Relaxed structures from a DFT study of these cases:
- an N dangling bond (backed by two Si) with added H near the interface of Si3N4 on Si(001)
- an N dangling bond (backed by two Si) near the interface of Si3N4 on Si(001)

They can include metastable forms and reference structures, such as a clean host or a free molecule. Learned potentials proposed many of the starting structures, and made any amorphous part.

A periodic cell (H17N72Si163, charge +1), relaxed in HSE06:
252
Lattice="11.5491 0 0 0 11.5491 0 0.5542 0.4135 28.1478" pbc="T T T"
N 6.857 3.536 0.026
Si 6.565 8.939 0.041
N 11.399 5.013 0.083
N 6.548 10.624 0.127
H 0.089 5.983 0.246
N 4.031 3.958 0.465
N 4.15 0.194 0.579
Si 9.713 0.445 0.809
Si 9.921 4.552 0.975
Si 9.72 8.461 0.963
Si 2.477 3.471 1.145
Si 5.636 3.804 1.211
Si 2.54 11.514 1.247
Si 2.82 7.725 1.35
Si 5.639 11.402 1.421
Si 5.214 7.829 1.56
Si 9.965 2.364 2.217
Si 2.123 5.662 2.35
Si 9.773 6.384 2.372
Si 5.886 5.803 2.516
Si 9.635 10.194 2.484
Si 5.984 1.916 2.572
Si 2.166 9.637 2.592
Si 2.267 1.81 2.704
Si 5.719 9.672 2.941
Si 8.032 2.159 3.721
Si 0.184 6.054 3.705
Si 0.199 2.15 3.789
Si 7.877 6.047 3.773
Si 0.1 9.88 3.775
Si 3.965 5.769 3.89
Si 7.83 9.845 3.957
Si 4.144 1.932 4.058
Si 3.842 9.735 4.231
Si 0.181 4.109 5.114
Si 7.93 4.075 5.118
Si 0.166 7.923 5.146
Si 0.163 0.225 5.195
Si 7.894 0.27 5.225
Si 7.855 7.882 5.243
Si 4.045 3.928 5.307
Si 3.949 7.696 5.32
Si 4.004 0.125 5.499
Si 9.826 4.058 6.521
Si 9.808 0.18 6.602
Si 2.06 4.033 6.569
Si 6.02 4.032 6.562
Si 2.021 7.844 6.615
Si 5.93 7.836 6.598
Si 9.809 7.856 6.556
Si 2.01 0.204 6.691
Si 6.014 0.187 6.685
Si 9.811 2.15 7.92
Si 9.811 5.949 7.941
Si 5.978 2.148 7.981
Si 2.036 2.155 7.99
Si 2.051 5.934 7.968
Si 5.968 5.932 7.961
Si 2.066 9.766 7.973
Si 5.971 9.754 7.971
Si 9.804 9.768 7.95
Si 4.008 2.155 9.295
Si 7.908 2.151 9.318
Si 11.707 5.938 9.347
Si 4.01 5.96 9.289
Si 7.885 5.951 9.316
Si 7.882 9.738 9.337
Si 11.714 9.743 9.349
Si 4.019 9.774 9.302
Si 11.684 2.151 9.354
Si 4.017 0.183 10.591
Si 7.889 0.181 10.598
Si 11.716 0.17 10.623
Si 4.001 4.072 10.681
Si 7.88 4.068 10.715
Si 11.711 4.063 10.746
Si 7.868 7.823 10.743
Si 4.015 7.851 10.701
Si 11.718 7.826 10.757
Si 5.949 0.219 11.917
Si 2.105 0.198 11.953
Si 5.917 4.087 12.045
Si 9.797 11.664 11.958
Si 2.112 4.081 12.092
Si 9.792 4.076 12.096
Si 2.119 7.837 12.122
Si 5.917 7.837 12.107
Si 9.784 7.797 12.121
Si 9.811 2.05 13.249
Si 2.144 2.099 13.34
Si 5.886 2.121 13.305
Si 2.078 9.858 13.338
Si 5.983 9.879 13.29
Si 9.78 9.774 13.375
Si 2.136 5.934 13.593
Si 5.884 5.918 13.559
Si 9.795 5.925 13.598
Si 7.864 2.001 14.51
Si 11.727 2.02 14.579
Si 4.055 10.024 14.585
Si 7.85 9.77 14.721
Si 11.707 9.781 14.712
Si 4.025 2.18 14.771
Si 7.805 5.865 14.932
Si 11.761 5.93 14.98
Si 4.023 5.926 15.101
Si 7.886 3.726 16.035
Si 4.122 8.214 15.98
Si 11.648 11.729 16.012
Si 7.832 11.76 15.984
Si 4.006 0.289 16.139
Si 11.706 3.791 16.075
Si 7.772 7.887 16.177
Si 11.843 7.981 16.241
Si 3.974 3.801 16.53
H 9.647 9.817 17.149
Si 9.711 0.681 17.297
Si 9.796 3.15 17.275
Si 9.759 8.322 17.314
Si 2.352 8.69 17.384
Si 1.985 11.79 17.403
Si 5.899 8.559 17.479
Si 5.989 11.74 17.451
Si 6.168 3.192 17.563
Si 1.783 3.302 17.711
N 6.089 10.162 18.201
N 2.122 10.249 18.258
N 1.625 1.646 18.486
N 2.769 7.433 18.533
N 6.157 1.618 18.563
N 6.686 4.348 18.832
N 5.62 7.443 18.789
N 9.798 4.025 18.85
N 1.301 4.527 18.912
H 11.602 7.264 18.941
H 6.869 10.127 18.867
N 3.947 5.084 19.332
H 6.449 7.127 19.278
Si 4.157 6.828 19.385
Si 9.986 11.146 19.407
N 11.188 9.872 19.491
Si 1.387 7.377 19.564
Si 9.862 8.718 19.62
Si 8.244 4.128 19.654
Si 11.309 4.255 19.744
Si 1.307 10.141 19.813
Si 5.359 4.383 19.888
Si 0.791 1.372 20.053
N 8.789 10.086 20.104
Si 2.405 4.871 20.239
N 10.693 0.857 20.262
Si 6.467 1.792 20.288
H 10.068 1.634 20.441
N 7.852 2.695 20.603
N 0.485 2.938 20.646
N 1.783 8.742 20.577
N 1.771 6.337 20.808
N 1.625 11.544 20.805
H 6.193 8.815 20.944
H 4.033 10.262 20.864
N 5.225 3.033 21.036
N 9.317 7.792 20.992
N 8.361 5.129 21.056
N 10.941 5.084 21.25
N 4.244 6.95 21.194
N 5.931 0.666 21.495
N 5.694 4.454 21.571
Si 2.681 7.65 21.552
Si 8.397 9.254 21.597
Si 9.593 6.184 21.678
N 6.665 9.311 21.695
N 2.977 4.296 21.767
N 4.026 10.404 21.874
Si 11.23 3.505 22.035
Si 8.264 3.693 21.997
Si 4.288 5.433 22.161
Si 2.665 11.445 22.229
Si 4.869 1.8 22.288
Si 5.718 10.613 22.29
N 3.178 1.553 22.356
N 9.744 2.846 22.368
H 11.643 8.763 22.497
Si 2.45 3.057 22.835
H 11.032 11.594 22.809
N 11.342 7.964 23.041
N 2.469 8.037 23.124
N 0.781 3.001 23.211
N 8.999 9.561 23.225
N 9.3 6.439 23.413
N 7.966 3.849 23.707
N 4.273 5.818 23.837
Si 9.849 8.099 23.82
N 2.11 10.816 23.796
N 10.905 11.545 23.817
N 8.225 0.96 23.856
N 5.449 2.026 23.882
Si 9.083 2.45 23.887
Si 1.137 7.406 23.925
N 6.072 10.837 23.993
N 1.384 5.76 24.072
H 4.498 7.954 24.159
Si 9.246 11.099 24.189
Si 2.693 9.226 24.319
N 3.079 3.481 24.351
Si 6.613 0.875 24.486
H 0.633 5.254 24.537
Si 8.4 5.359 24.482
Si 2.848 5.158 24.72
N 4.34 8.817 24.664
Si 11.955 2.722 24.844
Si 0.815 11.531 24.774
N 7.039 6.304 24.882
Si 5.506 5.612 25.01
N 10.249 2.53 25.064
Si 4.45 2.779 25.113
N 1.422 8.42 25.313
Si 5.584 9.767 25.282
N 1.291 1.479 25.533
N 10.111 8.409 25.541
N 5.226 4.126 25.803
N 11.942 4.075 25.889
N 8.809 10.841 25.854
N 9.118 4.914 26.008
N 11.913 10.701 26.142
N 6.578 0.994 26.212
Si 10.296 3.741 26.246
N 3.916 1.708 26.335
N 6.988 8.842 26.27
Si 11.678 9.029 26.254
Si 8.829 9.226 26.349
Si 6.755 7.079 26.433
N 2.813 5.317 26.457
N 5.176 6.515 26.53
N 4.746 10.564 26.502
Si 5.034 0.607 27.016
Si 2.296 1.707 26.957
H 4.06 10.004 26.988
Si 1.414 4.564 27.148
Si 4.432 5.066 27.067
Si 8.006 11.928 27.055
H 10.23 3.251 27.623
Si 8.574 5.093 27.681
N 7.765 6.587 27.687
Si 11.994 11.064 27.825
N 9.036 1.318 27.917
N 2.06 3.182 27.934
N 11.602 9.242 28.016
N 2.026 11.879 28.008
H 7.754 2.985 28.127
H 8.362 7.316 28.064
H 2.998 8.325 28.066
N 8.845 8.992 28.053

A periodic cell (H17N72Si163, charge -1), relaxed in HSE06:
252
Lattice="11.5491 0 0 0 11.5491 0 0.5542 0.4135 28.1478" pbc="T T T"
N 6.873 3.536 0.039
Si 6.553 8.947 0.016
N 11.418 5.009 0.107
N 6.547 10.634 0.119
H 0.091 5.987 0.242
N 4.041 3.942 0.458
N 4.152 0.23 0.57
Si 9.707 0.454 0.793
Si 9.927 4.555 0.971
Si 9.713 8.477 0.954
Si 2.488 3.461 1.131
Si 5.64 3.804 1.204
Si 2.546 11.523 1.228
Si 2.825 7.724 1.348
Si 5.639 11.412 1.402
Si 5.218 7.838 1.551
Si 9.963 2.367 2.211
Si 2.131 5.658 2.344
Si 9.776 6.391 2.367
Si 5.887 5.809 2.506
Si 9.634 10.206 2.481
Si 5.988 1.918 2.568
Si 2.172 9.644 2.581
Si 2.268 1.81 2.699
Si 5.717 9.683 2.929
Si 8.033 2.16 3.72
Si 0.188 6.056 3.698
Si 0.199 2.148 3.783
Si 7.879 6.05 3.767
Si 0.103 9.883 3.767
Si 3.97 5.773 3.887
Si 7.828 9.85 3.951
Si 4.146 1.932 4.053
Si 3.844 9.74 4.225
Si 0.182 4.109 5.108
Si 7.931 4.078 5.114
Si 0.172 7.925 5.141
Si 0.166 0.225 5.193
Si 7.895 0.271 5.225
Si 7.856 7.886 5.239
Si 4.049 3.929 5.301
Si 3.953 7.701 5.316
Si 4.007 0.128 5.497
Si 9.829 4.058 6.517
Si 9.811 0.18 6.602
Si 2.064 4.031 6.562
Si 6.023 4.031 6.561
Si 2.026 7.848 6.614
Si 5.934 7.839 6.599
Si 9.812 7.859 6.553
Si 2.013 0.204 6.69
Si 6.016 0.187 6.687
Si 9.814 2.151 7.92
Si 9.815 5.949 7.938
Si 5.981 2.148 7.983
Si 2.041 2.155 7.989
Si 2.057 5.932 7.96
Si 5.971 5.932 7.96
Si 2.071 9.768 7.976
Si 5.975 9.756 7.976
Si 9.809 9.768 7.953
Si 4.011 2.155 9.298
Si 7.912 2.151 9.322
Si 7.89 5.948 9.316
Si 11.715 5.933 9.339
Si 4.012 5.956 9.288
Si 7.887 9.738 9.344
Si 4.023 9.773 9.309
Si 11.689 2.151 9.353
Si 11.72 9.744 9.355
Si 4.021 0.184 10.599
Si 7.895 0.183 10.608
Si 11.721 0.175 10.63
Si 4.003 4.071 10.686
Si 7.884 4.067 10.721
Si 11.72 4.062 10.746
Si 4.019 7.845 10.703
Si 7.875 7.818 10.746
Si 11.732 7.816 10.751
Si 5.953 0.222 11.929
Si 2.109 0.202 11.963
Si 9.804 11.672 11.971
Si 2.115 4.079 12.102
Si 5.918 4.084 12.051
Si 9.802 4.074 12.096
Si 2.124 7.827 12.128
Si 5.921 7.826 12.109
Si 9.801 7.781 12.113
Si 5.885 2.124 13.322
Si 9.813 2.061 13.27
Si 2.082 9.853 13.337
Si 5.984 9.869 13.285
Si 2.153 2.101 13.358
Si 9.803 9.758 13.357
Si 2.147 5.927 13.61
Si 5.886 5.91 13.572
Si 9.807 5.917 13.602
Si 7.862 2.025 14.531
Si 11.734 2.024 14.598
Si 4.054 10.017 14.583
Si 7.873 9.736 14.684
Si 11.714 9.774 14.719
Si 4.028 2.195 14.802
Si 7.818 5.841 14.934
Si 11.768 5.921 14.995
Si 4.03 5.912 15.129
Si 7.864 11.723 15.922
Si 4.129 8.209 15.98
Si 11.649 11.724 16.021
Si 4.02 0.28 16.134
Si 7.867 3.734 16.09
Si 11.729 3.786 16.108
Si 7.784 7.869 16.155
Si 11.852 7.978 16.254
Si 4.005 3.797 16.6
H 9.634 9.803 17.121
Si 9.696 0.677 17.288
Si 9.805 3.151 17.29
Si 9.755 8.314 17.316
Si 2.373 8.676 17.409
Si 6.045 11.705 17.387
Si 1.993 11.785 17.409
Si 5.915 8.527 17.472
Si 6.18 3.215 17.674
Si 1.815 3.304 17.754
N 6.092 10.136 18.157
N 2.109 10.243 18.257
N 6.299 1.542 18.45
N 1.62 1.632 18.484
N 2.793 7.426 18.543
N 5.653 7.389 18.736
N 9.82 3.985 18.868
N 6.665 4.316 18.945
H 11.616 7.205 18.889
H 6.771 10.096 18.923
N 1.353 4.514 18.955
H 6.461 6.865 19.05
N 4.043 5.089 19.448
Si 4.203 6.816 19.428
N 11.144 9.882 19.448
Si 9.938 11.145 19.41
Si 1.386 7.334 19.543
Si 9.834 8.714 19.628
Si 8.235 4.064 19.674
Si 11.343 4.244 19.765
Si 1.259 10.141 19.8
Si 0.779 1.361 20.057
N 8.761 10.073 20.125
N 10.67 0.857 20.239
Si 6.413 1.697 20.216
Si 5.417 4.322 20.27
Si 2.502 4.889 20.279
H 10.052 1.634 20.448
N 7.811 2.63 20.628
N 1.673 8.73 20.552
N 5.083 2.679 20.664
N 0.487 2.913 20.66
N 1.766 6.333 20.815
N 1.599 11.531 20.807
H 3.987 10.184 20.912
N 9.306 7.767 20.992
N 8.431 5.056 21.055
N 4.192 7.165 21.19
N 10.973 5.076 21.267
H 6.062 8.484 21.325
N 6.001 0.566 21.511
Si 2.615 7.698 21.535
Si 8.342 9.207 21.594
N 5.851 5.043 21.705
Si 9.597 6.146 21.675
N 6.621 9.236 21.729
N 3.058 4.363 21.822
N 3.993 10.397 21.907
Si 11.229 3.492 22.042
Si 8.224 3.65 22
Si 4.881 1.806 22.139
Si 4.41 5.652 22.194
Si 2.658 11.477 22.232
Si 5.705 10.585 22.286
N 3.169 1.57 22.371
N 9.745 2.824 22.372
H 11.607 8.748 22.47
Si 2.491 3.107 22.824
H 11.016 11.587 22.806
N 11.314 7.972 23.048
N 2.414 8.079 23.115
N 0.804 3.028 23.212
N 8.973 9.548 23.223
N 9.291 6.426 23.414
N 7.978 3.825 23.73
N 5.435 2.031 23.81
Si 9.82 8.09 23.813
N 2.087 10.844 23.805
N 10.884 11.538 23.814
N 8.22 0.955 23.865
Si 9.094 2.437 23.888
N 4.227 5.947 23.907
Si 1.109 7.427 23.928
N 6.051 10.827 24.007
N 1.359 5.79 24.104
Si 9.222 11.089 24.173
H 4.417 7.92 24.268
Si 2.662 9.254 24.305
Si 6.582 0.887 24.437
N 3.066 3.519 24.373
H 0.606 5.274 24.545
Si 8.388 5.343 24.472
Si 2.841 5.201 24.719
N 4.291 8.83 24.703
Si 11.976 2.746 24.833
Si 0.793 11.546 24.768
N 7.045 6.307 24.904
Si 5.497 5.637 25.001
N 10.267 2.527 25.063
Si 4.46 2.794 25.053
N 1.399 8.442 25.319
Si 5.552 9.777 25.283
N 1.282 1.488 25.538
N 10.094 8.405 25.544
N 5.234 4.135 25.781
N 11.942 4.081 25.905
N 8.801 10.838 25.852
N 9.12 4.91 26.012
N 11.882 10.721 26.142
N 6.573 1.009 26.187
Si 10.299 3.734 26.24
Si 11.655 9.045 26.244
N 3.923 1.726 26.307
N 6.98 8.838 26.29
Si 8.817 9.227 26.344
Si 6.763 7.068 26.449
N 2.815 5.329 26.475
N 4.759 10.575 26.535
N 5.19 6.511 26.567
Si 2.307 1.717 26.93
Si 5.037 0.634 26.993
H 4.023 10.045 26.977
Si 7.995 11.935 27.025
Si 1.424 4.568 27.149
Si 4.439 5.055 27.053
H 10.232 3.258 27.626
Si 8.585 5.094 27.674
N 7.777 6.586 27.71
Si 11.993 11.077 27.815
N 9.023 1.317 27.91
N 2.066 3.179 27.937
N 11.597 9.255 28.016
N 2.03 11.886 27.995
H 7.763 2.983 28.125
H 8.38 7.318 28.072
H 2.995 8.321 28.068
N 8.838 9.002 28.056
